Relaxed structures: Fm-3m Al(110) on I4/mcm CsN3(100)

14 cells of Al(110) on 3 of CsN3(100), with [001] along [001]; the film is strained by +0.3% and −1.0% in the plane and +0.5% along its normal. The learned potential PET-MAD placed the film on the substrate, for up to three pairs of terminations. DFT then relaxed up to 6 Å on each side of the interface, with the rest of the substrate held and the rest of the film rigid, and the same atoms of each slab alone.

The interface (Al126Cs36N108), relaxed in r2SCAN+rVV10:
270
Lattice="0 7.9768 0 -19.4895 0 0 0 0 44.8" pbc="T T F"
N -13.901 3.95 6.824
N -7.404 3.95 6.824
N -0.908 3.95 6.824
N -18.584 7.937 6.8
N -12.088 7.937 6.8
N -5.591 7.937 6.8
Cs -16.251 1.973 7.427
Cs -9.755 1.973 7.427
Cs -3.258 1.973 7.427
Cs -16.228 5.966 7.427
Cs -9.731 5.966 7.427
Cs -3.235 5.966 7.427
N -19.476 3.966 7.543
N -12.98 3.966 7.543
N -6.483 3.966 7.543
N -12.997 7.958 7.533
N -6.501 7.958 7.533
N -0.004 7.958 7.533
N -13.918 0.003 8.276
N -7.422 0.003 8.276
N -0.925 0.003 8.276
N -18.543 3.984 8.27
N -12.047 3.984 8.27
N -5.55 3.984 8.27
N -15.443 3.973 9.836
N -8.947 3.973 9.836
N -2.45 3.973 9.836
N -17.04 7.955 9.837
N -10.543 7.955 9.837
N -4.047 7.955 9.837
Cs -12.993 1.989 10.68
Cs -6.496 1.989 10.68
Cs 0 1.989 10.68
N -16.261 3.981 10.682
N -9.764 3.981 10.682
N -3.268 3.981 10.682
Cs -12.997 5.977 10.677
Cs -6.5 5.977 10.677
Cs -0.004 5.977 10.677
N -16.221 7.966 10.682
N -9.725 7.966 10.682
N -3.228 7.966 10.682
N -15.404 0 11.527
N -8.908 0 11.527
N -2.411 0 11.527
N -17.078 3.988 11.527
N -10.582 3.988 11.527
N -4.085 3.988 11.527
N -18.652 0 13.101
N -12.156 0 13.101
N -5.659 0 13.101
N -13.83 3.988 13.101
N -7.334 3.988 13.101
N -0.837 3.988 13.101
N -12.993 0 13.938
N -6.497 0 13.938
N 0 0 13.938
Cs -16.241 1.994 13.938
Cs -9.745 1.994 13.938
Cs -3.248 1.994 13.938
N -12.993 3.988 13.938
N -6.497 3.988 13.938
N 0 3.988 13.938
Cs -16.241 5.983 13.938
Cs -9.745 5.983 13.938
Cs -3.248 5.983 13.938
N -13.83 0 14.775
N -7.334 0 14.775
N -0.837 0 14.775
N -18.652 3.988 14.775
N -12.156 3.988 14.775
N -5.659 3.988 14.775
N -17.078 0 16.349
N -10.582 0 16.349
N -4.085 0 16.349
N -15.404 3.988 16.349
N -8.908 3.988 16.349
N -2.411 3.988 16.349
N -16.241 0 17.186
N -9.745 0 17.186
N -3.248 0 17.186
Cs -12.993 1.994 17.186
Cs -6.497 1.994 17.186
Cs 0 1.994 17.186
N -16.241 3.988 17.186
N -9.745 3.988 17.186
N -3.248 3.988 17.186
Cs -12.993 5.983 17.186
Cs -6.497 5.983 17.186
Cs 0 5.983 17.186
N -15.404 0 18.023
N -8.908 0 18.023
N -2.411 0 18.023
N -17.078 3.988 18.023
N -10.582 3.988 18.023
N -4.085 3.988 18.023
N -18.652 0 19.597
N -12.156 0 19.597
N -5.659 0 19.597
N -13.83 3.988 19.597
N -7.334 3.988 19.597
N -0.837 3.988 19.597
Cs -9.711 1.985 20.423
Cs -3.224 2.014 20.352
N -12.993 3.932 20.425
N -6.503 3.948 20.433
N -0.02 3.935 20.446
Cs -9.771 5.992 20.36
Cs -3.293 5.981 20.427
N -12.981 7.924 20.438
N -6.492 7.934 20.43
N -0.004 7.916 20.42
Cs -16.224 1.954 20.507
Cs -16.274 5.941 20.507
N -0.846 7.856 21.242
N -18.695 3.88 21.295
N -12.156 3.876 21.252
N -5.675 3.906 21.27
N -13.804 7.87 21.279
N -7.323 7.89 21.264
N -4.095 0.265 22.692
N -8.868 4.202 22.685
N -2.475 3.986 22.836
N -10.588 7.952 22.817
N -15.635 3.925 23.11
N -16.924 7.925 23.094
Cs -0.2 1.785 23.729
Cs -6.659 1.863 23.735
N -9.291 3.706 23.659
N -3.24 3.808 23.701
Cs -12.893 5.776 23.733
Cs -6.375 5.859 23.733
N -3.754 7.703 23.675
N -9.829 7.786 23.69
Cs -12.916 1.923 23.754
N -16.564 3.857 23.814
Cs -0.123 5.91 23.753
N -16.001 7.868 23.806
N -17.494 3.789 24.546
N -15.076 7.808 24.544
N -9.684 3.179 24.644
N -4.016 3.623 24.576
N -9.061 7.613 24.575
N -3.441 7.135 24.667
Al -9.385 3.685 26.635
Al -3.802 3.744 26.614
Al -17.642 3.774 26.628
Al -9.297 7.733 26.612
Al -3.721 7.669 26.647
Al -14.945 7.769 26.626
Al -14.859 3.773 26.825
Al -0.988 3.773 26.825
Al -17.73 7.762 26.822
Al -12.11 7.762 26.826
Al -12.142 3.769 26.913
Al -6.607 3.756 26.887
Al -6.497 7.742 26.894
Al -0.961 7.755 26.909
Al -7.978 1.736 28.039
Al -16.299 1.779 28.026
Al -5.119 1.774 28.022
Al -2.409 1.768 28.016
Al -5.125 5.722 28.044
Al -16.291 5.768 28.023
Al -10.693 5.757 28.015
Al -7.985 5.762 28.023
Al -13.541 1.731 28.084
Al -19.059 1.822 28.078
Al -10.708 1.752 28.057
Al -19.049 5.72 28.083
Al -2.392 5.737 28.062
Al -13.533 5.813 28.078
Al -9.336 3.771 29.532
Al -3.767 3.756 29.541
Al -9.336 7.746 29.539
Al -3.767 7.759 29.535
Al -17.662 3.768 29.554
Al -14.908 3.769 29.559
Al -12.112 3.771 29.595
Al -6.562 3.756 29.577
Al -0.996 3.759 29.563
Al -12.105 7.747 29.563
Al -6.542 7.745 29.579
Al -17.684 7.757 29.558
Al -14.93 7.755 29.554
Al -0.991 7.758 29.594
Al -19.081 1.777 30.95
Al -13.511 1.765 30.95
Al -7.944 1.769 30.949
Al -19.082 5.753 30.949
Al -16.296 1.774 30.965
Al -10.725 1.774 30.958
Al -5.162 1.771 30.95
Al -2.377 1.776 30.957
Al -16.297 5.762 30.965
Al -13.511 5.766 30.95
Al -10.725 5.764 30.958
Al -7.941 5.759 30.95
Al -5.16 5.757 30.95
Al -2.378 5.762 30.959
Al -17.689 3.766 32.431
Al -14.905 3.766 32.431
Al -12.12 3.766 32.431
Al -9.336 3.766 32.431
Al -6.552 3.766 32.431
Al -3.768 3.766 32.431
Al -0.984 3.766 32.431
Al -17.689 7.754 32.431
Al -14.905 7.754 32.431
Al -12.12 7.754 32.431
Al -9.336 7.754 32.431
Al -6.552 7.754 32.431
Al -3.768 7.754 32.431
Al -0.984 7.754 32.431
Al -19.08 1.771 33.874
Al -16.296 1.771 33.874
Al -13.512 1.771 33.874
Al -10.727 1.771 33.874
Al -7.943 1.771 33.874
Al -5.159 1.771 33.874
Al -2.375 1.771 33.874
Al -19.08 5.759 33.874
Al -16.296 5.759 33.874
Al -13.512 5.759 33.874
Al -10.727 5.759 33.874
Al -7.943 5.759 33.874
Al -5.159 5.759 33.874
Al -2.375 5.759 33.874
Al -17.688 3.765 35.248
Al -14.904 3.765 35.248
Al -12.119 3.765 35.248
Al -9.335 3.765 35.248
Al -6.551 3.765 35.248
Al -3.767 3.765 35.248
Al -0.983 3.765 35.248
Al -17.688 7.754 35.248
Al -14.904 7.754 35.248
Al -12.119 7.754 35.248
Al -9.335 7.754 35.248
Al -6.551 7.754 35.248
Al -3.767 7.754 35.248
Al -0.983 7.754 35.248
Al -19.082 1.771 36.722
Al -16.297 1.771 36.722
Al -13.513 1.771 36.722
Al -10.729 1.771 36.722
Al -7.945 1.771 36.722
Al -5.161 1.771 36.722
Al -2.377 1.771 36.722
Al -19.082 5.76 36.722
Al -16.297 5.76 36.722
Al -13.513 5.76 36.722
Al -10.729 5.76 36.722
Al -7.945 5.76 36.722
Al -5.161 5.76 36.722
Al -2.377 5.76 36.722
Al -17.689 3.767 38.048
Al -14.905 3.767 38.048
Al -12.121 3.767 38.048
Al -9.337 3.767 38.048
Al -6.553 3.767 38.048
Al -3.768 3.767 38.048
Al -0.984 3.767 38.048
Al -17.689 7.755 38.048
Al -14.905 7.755 38.048
Al -12.121 7.755 38.048
Al -9.337 7.755 38.048
Al -6.553 7.755 38.048
Al -3.768 7.755 38.048
Al -0.984 7.755 38.048

The strained slab of Fm-3m Al(110) alone (Al126), relaxed in r2SCAN+rVV10:
126
Lattice="0 7.9768 0 -19.4895 0 0 0 0 25.6" pbc="T T F"
Al -17.696 3.758 7.138
Al -14.911 3.758 7.138
Al -12.127 3.758 7.138
Al -9.343 3.758 7.138
Al -6.559 3.758 7.138
Al -3.775 3.758 7.138
Al -0.99 3.758 7.138
Al -17.695 7.747 7.138
Al -14.911 7.747 7.138
Al -12.127 7.747 7.138
Al -9.343 7.747 7.138
Al -6.559 7.747 7.138
Al -3.775 7.747 7.138
Al -0.99 7.747 7.138
Al -19.088 1.764 8.439
Al -16.303 1.764 8.439
Al -13.519 1.764 8.439
Al -10.735 1.764 8.439
Al -7.951 1.764 8.439
Al -5.167 1.764 8.439
Al -2.382 1.764 8.439
Al -19.088 5.753 8.439
Al -16.303 5.753 8.439
Al -13.519 5.753 8.439
Al -10.735 5.753 8.439
Al -7.951 5.753 8.439
Al -5.167 5.753 8.439
Al -2.382 5.753 8.439
Al -17.696 3.758 9.919
Al -14.912 3.758 9.919
Al -12.127 3.758 9.919
Al -9.343 3.758 9.919
Al -6.559 3.758 9.919
Al -3.775 3.758 9.919
Al -0.99 3.758 9.919
Al -17.696 7.747 9.919
Al -14.911 7.747 9.919
Al -12.127 7.747 9.919
Al -9.343 7.747 9.919
Al -6.559 7.747 9.919
Al -3.775 7.747 9.919
Al -0.99 7.747 9.919
Al -19.088 1.764 11.316
Al -16.304 1.764 11.316
Al -13.519 1.764 11.316
Al -10.735 1.764 11.316
Al -7.951 1.764 11.316
Al -5.167 1.764 11.316
Al -2.383 1.764 11.316
Al -19.088 5.752 11.316
Al -16.304 5.752 11.316
Al -13.519 5.752 11.316
Al -10.735 5.752 11.316
Al -7.951 5.752 11.316
Al -5.167 5.752 11.316
Al -2.383 5.752 11.316
Al -17.696 3.758 12.791
Al -14.912 3.758 12.791
Al -12.128 3.758 12.791
Al -9.343 3.758 12.791
Al -6.559 3.758 12.791
Al -3.775 3.758 12.791
Al -0.991 3.758 12.791
Al -17.696 7.747 12.791
Al -14.912 7.747 12.791
Al -12.128 7.747 12.791
Al -9.343 7.747 12.791
Al -6.559 7.747 12.791
Al -3.775 7.747 12.791
Al -0.991 7.747 12.791
Al -19.087 1.763 14.235
Al -16.303 1.763 14.235
Al -13.519 1.763 14.235
Al -10.735 1.763 14.235
Al -7.95 1.763 14.235
Al -5.166 1.763 14.235
Al -2.382 1.763 14.235
Al -19.087 5.751 14.235
Al -16.303 5.751 14.235
Al -13.519 5.751 14.235
Al -10.735 5.751 14.235
Al -7.95 5.751 14.235
Al -5.166 5.751 14.235
Al -2.382 5.751 14.235
Al -17.695 3.757 15.608
Al -14.911 3.757 15.608
Al -12.127 3.757 15.608
Al -9.342 3.757 15.608
Al -6.558 3.757 15.608
Al -3.774 3.757 15.608
Al -0.99 3.757 15.608
Al -17.695 7.746 15.608
Al -14.911 7.746 15.608
Al -12.127 7.746 15.608
Al -9.342 7.746 15.608
Al -6.558 7.746 15.608
Al -3.774 7.746 15.608
Al -0.99 7.746 15.608
Al -19.089 1.763 17.082
Al -16.305 1.763 17.082
Al -13.521 1.763 17.082
Al -10.736 1.763 17.082
Al -7.952 1.763 17.082
Al -5.168 1.763 17.082
Al -2.384 1.763 17.082
Al -19.089 5.752 17.082
Al -16.305 5.752 17.082
Al -13.521 5.752 17.082
Al -10.736 5.752 17.082
Al -7.952 5.752 17.082
Al -5.168 5.752 17.082
Al -2.384 5.752 17.082
Al -17.697 3.759 18.409
Al -14.912 3.759 18.409
Al -12.128 3.759 18.409
Al -9.344 3.759 18.409
Al -6.56 3.759 18.409
Al -3.776 3.759 18.409
Al -0.992 3.759 18.409
Al -17.697 7.748 18.409
Al -14.912 7.748 18.409
Al -12.128 7.748 18.409
Al -9.344 7.748 18.409
Al -6.56 7.748 18.409
Al -3.776 7.748 18.409
Al -0.992 7.748 18.409
